Relaxed crystal structures

CaAlSn5 (P4/mmm), relaxed in r2SCAN:
{"group": "P4/mmm", "cell": {"a": 4.57, "c": 8.923}, "sites": [["Ca", "1a", 0, 0, 0], ["Al", "1b", 0, 0, 0.5], ["Sn", "1c", 0.5, 0.5, 0], ["Sn", "4i", 0, 0.5, 0.2887]]}

CaAlSn5 (R-3m), relaxed in r2SCAN:
{"group": "R-3m", "cell": {"a": 4.544, "c": 73.471}, "sites": [["Ca", "6c", 0, 0, 0.0502], ["Al", "6c", 0, 0, 0.6802], ["Sn", "6c", 0, 0, 0.3582], ["Sn", "6c", 0, 0, 0.7458], ["Sn", "6c", 0, 0, 0.0954], ["Sn", "6c", 0, 0, 0.1339], ["Sn", "6c", 0, 0, 0.4807]]}

CaAlSn5 (Cmc21), relaxed in r2SCAN:
{"group": "Cmc2_1", "cell": {"a": 4.525, "b": 13.018, "c": 14.119}, "sites": [["Ca", "4a", 0, 0.2429, 0.26], ["Sn", "4a", 0, 0.1872, 0.5668], ["Sn", "4a", 0, 0.2952, 0.9392], ["Al", "4a", 0, 0.532, 0.3238], ["Sn", "4a", 0, 0.599, 0.1412], ["Sn", "4a", 0, -0.0331, 0.5373], ["Sn", "4a", 0, 0.0852, 0.836]]}

CaSn4 (P-3m1), relaxed in r2SCAN:
{"group": "P-3m1", "cell": {"a": 4.497, "c": 9.454}, "sites": [["Ca", "1a", 0, 0, 0], ["Sn", "2d", "1/3", "2/3", 0.223], ["Sn", "2c", 0, 0, 0.3513]]}

CaSn4 (R-3m), relaxed in r2SCAN:
{"group": "R-3m", "cell": {"a": 4.526, "c": 27.529}, "sites": [["Ca", "3a", 0, 0, 0], ["Sn", "6c", 0, 0, 0.7391], ["Sn", "6c", 0, 0, 0.448]]}

CaAlSn5 (P3), relaxed in r2SCAN:
{"group": "P3", "cell": {"a": 4.628, "c": 107.277}, "sites": [["Al", "1a", 0, 0, 0.0025], ["Al", "1b", "1/3", "2/3", 0], ["Al", "1c", "2/3", "1/3", 0.0029], ["Al", "3d", 0.3349, -0.0012, 0.0244], ["Al", "3d", 0.6666, -0.0076, 0.0466], ["Sn", "1c", "2/3", "1/3", 0.0675], ["Ca", "1a", 0, 0, 0.0834], ["Ca", "1b", "1/3", "2/3", 0.1339], ["Ca", "1c", "2/3", "1/3", 0.184], ["Ca", "1a", 0, 0, 0.234], ["Ca", "1b", "1/3", "2/3", 0.284], ["Ca", "1c", "2/3", "1/3", 0.334], ["Ca", "1a", 0, 0, 0.384], ["Ca", "1b", "1/3", "2/3", 0.4341], ["Ca", "1c", "2/3", "1/3", 0.4841], ["Sn", "1b", "1/3", "2/3", 0.1028], ["Sn", "1a", 0, 0, 0.1152], ["Sn", "1c", "2/3", "1/3", 0.1528], ["Sn", "1b", "1/3", "2/3", 0.1652], ["Sn", "1a", 0, 0, 0.2029], ["Sn", "1c", "2/3", "1/3", 0.2152], ["Sn", "1b", "1/3", "2/3", 0.2529], ["Sn", "1a", 0, 0, 0.2652], ["Sn", "1c", "2/3", "1/3", 0.3028], ["Sn", "1b", "1/3", "2/3", 0.3152], ["Sn", "1a", 0, 0, 0.3529], ["Sn", "1c", "2/3", "1/3", 0.3652], ["Sn", "1b", "1/3", "2/3", 0.4029], ["Sn", "1a", 0, 0, 0.4152], ["Sn", "1c", "2/3", "1/3", 0.4528], ["Sn", "1b", "1/3", "2/3", 0.4652], ["Sn", "1a", 0, 0, 0.5033], ["Sn", "1c", "2/3", "1/3", 0.5144], ["Sn", "1c", "2/3", "1/3", 0.5408], ["Sn", "1b", "1/3", "2/3", 0.5495], ["Sn", "1b", "1/3", "2/3", 0.576], ["Sn", "1a", 0, 0, 0.5849], ["Sn", "1a", 0, 0, 0.6114], ["Sn", "1c", "2/3", "1/3", 0.6202], ["Sn", "1c", "2/3", "1/3", 0.6468], ["Sn", "1b", "1/3", "2/3", 0.6556], ["Sn", "1b", "1/3", "2/3", 0.6821], ["Sn", "1a", 0, 0, 0.691], ["Sn", "1a", 0, 0, 0.7175], ["Sn", "1c", "2/3", "1/3", 0.7264], ["Sn", "1c", "2/3", "1/3", 0.7529], ["Sn", "1b", "1/3", "2/3", 0.7618], ["Sn", "1b", "1/3", "2/3", 0.7883], ["Sn", "1a", 0, 0, 0.7972], ["Sn", "1a", 0, 0, 0.8237], ["Sn", "1c", "2/3", "1/3", 0.8325], ["Sn", "1c", "2/3", "1/3", 0.8591], ["Sn", "1b", "1/3", "2/3", 0.868], ["Sn", "1b", "1/3", "2/3", 0.8945], ["Sn", "1a", 0, 0, 0.9034], ["Sn", "1a", 0, 0, 0.9299], ["Sn", "1c", "2/3", "1/3", 0.9388], ["Sn", "1c", "2/3", "1/3", 0.9653], ["Sn", "1b", "1/3", "2/3", 0.9744]]}

CaAlSn5 (P-3m1), relaxed in r2SCAN:
{"group": "P-3m1", "cell": {"a": 4.56, "c": 121.586}, "sites": [["Ca", "2c", 0, 0, 0.0302], ["Ca", "2d", "2/3", "1/3", 0.0752], ["Ca", "2d", "2/3", "1/3", 0.1355], ["Ca", "2d", "1/3", "2/3", 0.1805], ["Ca", "2d", "1/3", "2/3", 0.2409], ["Al", "2d", "2/3", "1/3", 0.0082], ["Al", "2c", 0, 0, 0.0971], ["Al", "2d", "1/3", "2/3", 0.1135], ["Al", "2d", "2/3", "1/3", 0.2024], ["Al", "2c", 0, 0, 0.2188], ["Sn", "2d", "1/3", "2/3", 0.015], ["Sn", "2d", "2/3", "1/3", 0.0472], ["Sn", "2c", 0, 0, 0.0581], ["Sn", "2d", "1/3", "2/3", 0.0903], ["Sn", "2c", 0, 0, 0.1203], ["Sn", "2d", "1/3", "2/3", 0.1525], ["Sn", "2d", "2/3", "1/3", 0.1634], ["Sn", "2c", 0, 0, 0.1956], ["Sn", "2d", "2/3", "1/3", 0.2256], ["Sn", "2c", 0, 0, 0.2583], ["Sn", "2d", "1/3", "2/3", 0.2682], ["Sn", "2d", "1/3", "2/3", 0.2915], ["Sn", "2c", 0, 0, 0.2996], ["Sn", "2c", 0, 0, 0.3229], ["Sn", "2d", "2/3", "1/3", 0.331], ["Sn", "2d", "2/3", "1/3", 0.3543], ["Sn", "2d", "1/3", "2/3", 0.3625], ["Sn", "2d", "1/3", "2/3", 0.3858], ["Sn", "2c", 0, 0, 0.3939], ["Sn", "2c", 0, 0, 0.4173], ["Sn", "2d", "2/3", "1/3", 0.4254], ["Sn", "2d", "2/3", "1/3", 0.4487], ["Sn", "2d", "1/3", "2/3", 0.4569], ["Sn", "2d", "1/3", "2/3", 0.4802], ["Sn", "2c", 0, 0, 0.4883]]}

CaAlSn5 (R3m), relaxed in r2SCAN:
{"group": "R3m", "cell": {"a": 4.479, "c": 39.125}, "sites": [["Ca", "3a", 0, 0, 0], ["Sn", "3a", 0, 0, 0.3872], ["Al", "3a", 0, 0, 0.0794], ["Sn", "3a", 0, 0, 0.1479], ["Sn", "3a", 0, 0, 0.8422], ["Sn", "3a", 0, 0, 0.9143], ["Sn", "3a", 0, 0, 0.6124]]}

CaAl9Sn5 (P3), relaxed in r2SCAN:
{"group": "P3", "cell": {"a": 4.858, "c": 17.722}, "sites": [["Al", "1a", 0, 0, 0.0019], ["Al", "1b", "1/3", "2/3", 0.0031], ["Al", "1c", "2/3", "1/3", 1.004], ["Al", "3d", 0.3341, 0.002, 0.1325], ["Al", "3d", 0.6669, -0.0144, 0.2616], ["Sn", "1c", "2/3", "1/3", 0.3823], ["Ca", "1a", 0, 0, 0.4654], ["Sn", "1b", "1/3", "2/3", 0.5823], ["Sn", "1a", 0, 0, 0.6466], ["Sn", "1a", 0, 0, 0.808], ["Sn", "1c", "2/3", "1/3", 0.8508]]}

CaAlSn5 (C2/m), relaxed in r2SCAN:
{"group": "C2/m", "cell": {"a": 7.851, "b": 4.55, "c": 24.639, "beta": 95.55}, "sites": [["Ca", "4i", 0.0609, 0, 0.1512], ["Al", "4i", 0.3028, 0, 0.9599], ["Sn", "4i", 0.1006, 0, 0.2865], ["Sn", "4i", 0.1361, 0, 0.4018], ["Sn", "4i", 0.248, 0, 0.7625], ["Sn", "4i", 0.3743, 0, 0.0745], ["Sn", "4i", 0.4821, 0, 0.4421]]}
